Relaxed structures from a DFT study of the etch step F2(g) → F (on 1 Al) + F (on 1 O) (F2 breaking its F-F bond) on bare α-Al2O3(0001)

They can include metastable forms, forms that only their symmetry keeps from distorting, and reference structures, such as a clean host or a free molecule. Many lattices were held, and may come from another functional. Learned potentials proposed many of the starting structures, and made any amorphous part.

A slab (56 Al, 2 F and 84 O atoms), relaxed in r2SCAN+rVV10 with the first 35 atoms held:
142
Lattice="12.5758 0 0 -6.2879 10.891 0 0 0 22.5" pbc="T T F"
Al 0.001 0 6
Al 8.085 1.556 6
Al 3.594 3.112 6
Al -0.897 4.668 6
Al 7.187 6.224 6
Al 2.696 7.78 6
Al -1.796 9.335 6
O 11.002 0.59 6.137
O 1.299 1.069 6.137
O 3.871 1.453 6.137
O 6.511 2.146 6.137
O 9.383 2.625 6.137
O -0.621 3.009 6.137
O 2.019 3.702 6.137
O 4.892 4.181 6.137
O 7.464 4.565 6.137
O -2.472 5.258 6.137
O 0.401 5.737 6.137
O 2.972 6.121 6.137
O 5.612 6.814 6.137
O -4.091 7.293 6.137
O -1.519 7.677 6.137
O 1.121 8.369 6.137
O 3.994 8.848 6.137
O 6.565 9.233 6.137
O -3.37 9.925 6.137
O -0.498 10.404 6.137
O 2.074 10.789 6.137
Al 5.391 1.038 7.002
Al 0.899 2.594 7.002
Al 8.984 4.149 7.002
Al 4.492 5.705 7.002
Al 0.001 7.261 7.002
Al -4.491 8.817 7.002
Al 3.594 10.373 7.002
Al 2.698 0.52 7.283
Al 10.782 2.076 7.279
Al 6.287 3.632 7.279
Al 1.797 5.185 7.283
Al -2.693 6.743 7.28
Al 5.391 8.296 7.282
Al 0.898 9.852 7.281
O 4.28 0.059 8.279
O 6.789 0.557 8.276
O 9.597 0.931 8.285
O -0.214 1.617 8.281
O 2.296 2.108 8.284
O 5.103 2.487 8.277
O 7.865 3.177 8.271
O 10.381 3.673 8.274
O 0.61 4.041 8.28
O 3.386 4.734 8.27
O 5.894 5.232 8.277
O 8.694 5.603 8.278
O -1.114 6.286 8.277
O 1.402 6.782 8.279
O 4.207 7.16 8.281
O 6.974 7.846 8.279
O -3.089 8.341 8.281
O -0.285 8.709 8.28
O 2.484 9.397 8.28
O 4.994 9.901 8.286
O -4.773 10.271 8.283
Al 0.008 0.005 9.155
Al 8.073 1.557 9.161
Al 3.594 3.114 9.168
Al -0.9 4.667 9.172
Al 7.184 6.229 9.175
Al 2.696 7.775 9.176
Al -1.792 9.333 9.179
Al 5.384 1.033 9.583
Al 0.913 2.6 9.615
Al 8.974 4.165 9.567
Al 4.495 5.702 9.581
Al 0.003 7.252 9.582
Al -4.477 8.813 9.584
Al 3.592 10.369 9.578
O 9.175 2.535 10.436
O 2.225 3.601 10.437
O 8.372 0.101 10.47
O 11.195 0.496 10.497
O 1.085 0.975 10.514
O 3.881 1.654 10.468
O 6.686 2.027 10.468
O -0.626 3.191 10.464
O 4.718 4.086 10.47
O 7.472 4.774 10.47
O -2.296 5.128 10.473
O 0.215 5.625 10.463
O 2.989 6.328 10.475
O 5.791 6.702 10.473
O 8.306 7.192 10.476
O -1.507 7.876 10.474
O 1.301 8.251 10.472
O 3.815 8.76 10.481
O 6.576 9.435 10.461
O -3.196 9.813 10.484
O -0.68 10.303 10.476
Al 10.717 2.109 11.356
Al 2.697 0.54 11.508
Al 6.29 3.63 11.47
Al 1.798 5.158 11.464
Al -2.679 6.723 11.472
Al 5.394 8.285 11.471
Al 0.898 9.842 11.473
Al 8.074 1.547 11.741
Al 3.592 3.102 11.735
Al -6.241 10.84 11.712
Al -0.859 4.626 11.761
Al 7.196 6.217 11.754
Al 2.695 7.767 11.755
Al -1.794 9.329 11.756
O 6.971 0.442 12.622
O 9.641 1.141 12.551
O 2.472 2.015 12.591
O 5.123 2.692 12.606
O 7.702 3.075 12.606
O -2.005 3.513 12.593
O 0.654 4.204 12.571
O 3.198 4.621 12.624
O 6.071 5.114 12.618
O 8.717 5.794 12.619
O -1.286 6.158 12.615
O 1.578 6.655 12.612
O 4.222 7.36 12.619
O 6.796 7.748 12.615
O -2.9 8.208 12.625
O -0.27 8.901 12.615
O 2.3 9.299 12.618
O 5.186 9.801 12.604
O -4.759 10.458 12.629
O -2.188 10.852 12.629
Al 3.6 10.368 12.736
Al 5.393 1.036 12.782
O -0.245 1.571 12.754
Al 9.006 4.138 12.769
Al 4.493 5.697 12.774
Al 0.002 7.239 12.776
Al -4.47 8.8 12.79
Al 1.146 2.77 13.38
F 11.764 1.197 14.038
F 1.132 2.777 15.031
